Relaxed structures: R-3m BaGeF6(01-12) on Fd-3m Ge(110)

2 cells of BaGeF6(01-12) on 3 of Ge(110), with [2-1-10] along [1-1-2]; the film is strained by +1.8% and −4.7% in the plane and +1.1% along its normal. The learned potential PET-MAD placed the film on the substrate, for up to three pairs of terminations. DFT then relaxed up to 6 Å on each side of the interface, with the rest of the substrate held and the rest of the film rigid, and the same atoms of each slab alone.

The interface (12 Ba, 72 F, 78 Ge and 6 H atoms), relaxed in r2SCAN+rVV10:
168
Lattice="4.0008 5.658 0 -8.0016 5.658 0 0 0 56" pbc="T T F"
H 0.011 1.942 7.114
H -6 5.136 7.11
H -1.999 5.136 7.11
H 2.002 5.136 7.11
H -3.99 7.6 7.114
H 0.011 7.6 7.114
Ge -3.997 2.852 8.356
Ge 0.004 2.852 8.356
Ge -1.997 4.229 8.356
Ge 2.004 4.229 8.356
Ge -3.997 8.509 8.356
Ge -1.997 9.887 8.356
Ge 0.004 1.418 10.327
Ge -5.998 5.659 10.328
Ge -1.997 5.659 10.328
Ge 2.004 5.659 10.328
Ge -3.997 7.076 10.327
Ge 0.004 7.076 10.327
Ge -3.999 2.829 12.33
Ge 0.002 2.829 12.33
Ge -5.999 4.246 12.329
Ge -1.998 4.246 12.329
Ge 2.003 4.246 12.329
Ge -3.999 8.487 12.33
Ge 0 1.415 14.33
Ge -6.001 5.658 14.33
Ge -2 5.658 14.33
Ge 2 5.658 14.33
Ge -4.001 7.072 14.33
Ge 0 7.072 14.33
Ge -4.001 2.829 16.331
Ge 0 2.829 16.331
Ge -6.001 4.244 16.331
Ge -2 4.244 16.331
Ge 2 4.244 16.331
Ge -4.001 8.487 16.331
Ge 0 1.415 18.331
Ge -6.001 5.658 18.331
Ge -2 5.658 18.331
Ge 2 5.658 18.331
Ge -4.001 7.072 18.331
Ge 0 7.072 18.331
Ge -4.001 2.829 20.332
Ge 0 2.829 20.332
Ge -6.001 4.244 20.332
Ge -2 4.244 20.332
Ge 2 4.244 20.332
Ge -4.001 8.487 20.332
Ge 0 1.415 22.332
Ge -6.001 5.658 22.332
Ge -2 5.658 22.332
Ge 2 5.658 22.332
Ge -4.001 7.072 22.332
Ge 0 7.072 22.332
Ge 0.02 2.851 24.326
Ge -2.014 4.225 24.323
Ge 2.034 4.259 24.335
Ge -0.026 8.47 24.343
Ge -2.013 9.903 24.326
Ge -3.998 8.459 24.353
Ge 0.006 1.432 26.339
Ge -2.001 5.637 26.331
Ge 1.971 5.697 26.306
Ge -6.059 5.583 26.363
Ge -4.052 6.987 26.367
Ge -0.019 7.104 26.371
Ge -3.917 8.904 27.831
Ge 0.22 3.157 28.131
Ge -2.163 3.907 28.112
Ge -5.843 4.293 28.455
Ge 2.172 4.619 28.52
Ge -0.09 8.114 28.602
F -2.646 5.206 29.761
F 0.644 1.999 29.972
F -4.832 8.07 30.747
F -1.742 3.177 31.035
F -0.617 5.502 31.129
F -6.126 5.875 31.256
Ge -2.212 4.824 31.498
Ge -6.364 7.605 31.522
Ba 1.786 6.279 31.56
Ba -2.315 8.961 31.609
F 1.267 3.671 31.897
F -3.881 4.276 31.876
F -2.8 6.454 32.04
F 0.071 1.58 32.39
F -0.365 7.601 33.033
F -4.37 10.335 33.009
F -1.749 4.513 33.214
F -5.588 7.475 33.153
F -6.084 4.809 34.03
F -2.083 1.978 34.072
F 0.609 5.558 34.075
F -3.345 8.366 34.142
Ba -3.723 5.81 34.63
Ba 0.303 3.004 34.652
Ge 0.282 7.221 34.671
Ge -3.713 10.044 34.666
F 0.004 0.415 35.204
F -4.015 3.247 35.238
F 2.641 4.035 35.275
F -1.364 6.845 35.267
F -1.664 4.395 36.103
F -5.665 7.224 36.103
F 0.887 6.82 36.314
F -3.114 9.649 36.314
F -0.858 2.305 37.185
F 0.552 4.341 37.185
F -4.858 5.134 37.185
F -3.449 7.17 37.185
Ge -1.106 3.992 37.764
Ba 2.894 5.407 37.763
Ge -5.107 6.821 37.764
Ba -1.107 8.236 37.763
F -2.764 3.646 38.343
F -1.353 5.68 38.343
F -6.765 6.475 38.343
F -5.353 8.509 38.343
F 0.902 6.824 39.215
F -3.099 9.653 39.215
F -0.548 3.591 39.425
F -4.549 6.42 39.425
F -0.883 1.111 40.296
F -4.884 3.94 40.296
F 1.709 4.734 40.296
F -2.292 7.562 40.296
Ba 1.459 2.178 40.874
Ba -2.541 5.007 40.874
Ge 1.461 6.421 40.876
Ge -2.54 9.25 40.876
F -2.787 2.451 41.454
F -6.788 5.28 41.454
F -0.198 6.075 41.454
F -4.199 8.904 41.454
F -0.532 3.595 42.326
F -4.533 6.424 42.326
F 2.019 6.02 42.537
F -1.982 8.849 42.537
F 0.308 1.486 43.386
F 1.732 3.486 43.393
F -3.692 4.315 43.386
F -2.269 6.315 43.393
Ge 0.065 3.164 43.958
Ge -3.936 5.993 43.958
Ba 0.034 7.429 44.064
Ba -3.967 10.258 44.064
F -1.595 2.836 44.561
F -0.173 4.836 44.566
F -5.596 5.665 44.561
F -4.174 7.665 44.566
F 0.653 2.743 45.617
F -3.347 5.572 45.617
F 2.048 6.009 45.637
F -1.953 8.838 45.637
F -3.647 3.052 46.546
F -7.647 5.881 46.546
F -1.069 6.7 46.54
F -5.07 9.529 46.54
Ba -1.348 4.16 47.013
Ba -5.349 6.989 47.013
Ge 2.689 5.55 47.275
Ge -1.312 8.379 47.275
F -1.397 1.615 47.796
F -5.398 4.444 47.796
F 1.035 5.054 47.791
F -2.966 7.883 47.791
F 3.4 5.047 48.779
F -0.6 7.876 48.779

The strained slab of R-3m BaGeF6(01-12) alone (12 Ba, 72 F and 12 Ge atoms), relaxed in r2SCAN+rVV10:
96
Lattice="4.0008 5.658 0 -8.0016 5.658 0 0 0 32" pbc="T T F"
F 1.003 2.401 6.578
F -2.995 5.23 6.578
F -2.293 2.955 7.548
F -6.295 5.784 7.55
F -0.654 5.11 7.602
F -4.654 7.937 7.603
Ge -2.33 4.673 8.084
Ge -6.331 7.502 8.083
Ba 1.71 6.062 8.332
Ba -2.291 8.89 8.332
F -0.017 1.565 8.782
F 1.477 3.522 8.838
F -4.018 4.394 8.781
F -2.524 6.35 8.838
F -1.729 4.172 9.725
F -5.729 7.002 9.724
F -0.264 7.511 9.697
F -4.264 10.341 9.697
F 0.497 5.387 10.746
F -3.504 8.216 10.746
F -2.03 1.688 10.774
F -6.03 4.516 10.774
Ba 0.316 2.8 11.264
Ba -3.685 5.629 11.264
Ge 0.297 7.063 11.36
Ge -3.704 9.892 11.36
F 0.076 0.254 11.934
F -3.924 3.083 11.934
F 2.622 3.931 11.913
F -1.379 6.76 11.913
F -1.665 4.202 12.783
F -5.666 7.032 12.783
F 0.886 6.628 12.994
F -3.115 9.457 12.994
F -0.858 2.112 13.864
F 0.551 4.148 13.865
F -4.859 4.941 13.864
F -3.45 6.977 13.865
Ge -1.106 3.8 14.444
Ba 2.893 5.214 14.443
Ge -5.107 6.629 14.444
Ba -1.107 8.043 14.443
F -2.765 3.454 15.023
F -1.353 5.488 15.023
F -6.766 6.283 15.023
F -5.354 8.317 15.023
F 0.902 6.631 15.894
F -3.099 9.46 15.894
F -0.548 3.399 16.105
F -4.549 6.228 16.105
F -0.883 0.919 16.976
F -4.884 3.748 16.976
F 1.708 4.541 16.976
F -2.293 7.37 16.976
Ba -2.542 4.814 17.554
Ge 1.46 6.229 17.555
Ba -6.543 7.643 17.554
Ge -2.541 9.058 17.555
F -2.788 2.258 18.134
F -6.788 5.087 18.134
F -0.199 5.883 18.134
F -4.199 8.712 18.134
F -0.533 3.402 19.006
F -4.534 6.231 19.006
F 2.018 5.827 19.217
F -1.983 8.656 19.217
F 0.308 1.293 20.066
F 1.732 3.293 20.073
F -3.693 4.122 20.066
F -2.269 6.122 20.073
Ge 0.064 2.971 20.638
Ge -3.936 5.8 20.638
Ba 0.033 7.236 20.744
Ba -3.968 10.065 20.744
F -1.596 2.643 21.241
F -0.174 4.644 21.246
F -5.597 5.472 21.241
F -4.174 7.473 21.246
F 0.653 2.551 22.297
F -3.348 5.38 22.297
F 2.047 5.817 22.317
F -1.954 8.646 22.317
F -3.647 2.86 23.226
F -7.648 5.689 23.226
F -1.07 6.507 23.22
F -5.071 9.336 23.22
Ba -1.349 3.968 23.692
Ba -5.349 6.797 23.692
Ge 2.688 5.358 23.955
Ge -1.313 8.187 23.955
F -1.397 1.422 24.476
F -5.398 4.251 24.476
F 1.035 4.861 24.471
F -2.966 7.69 24.471
F 3.4 4.855 25.459
F -0.601 7.684 25.459
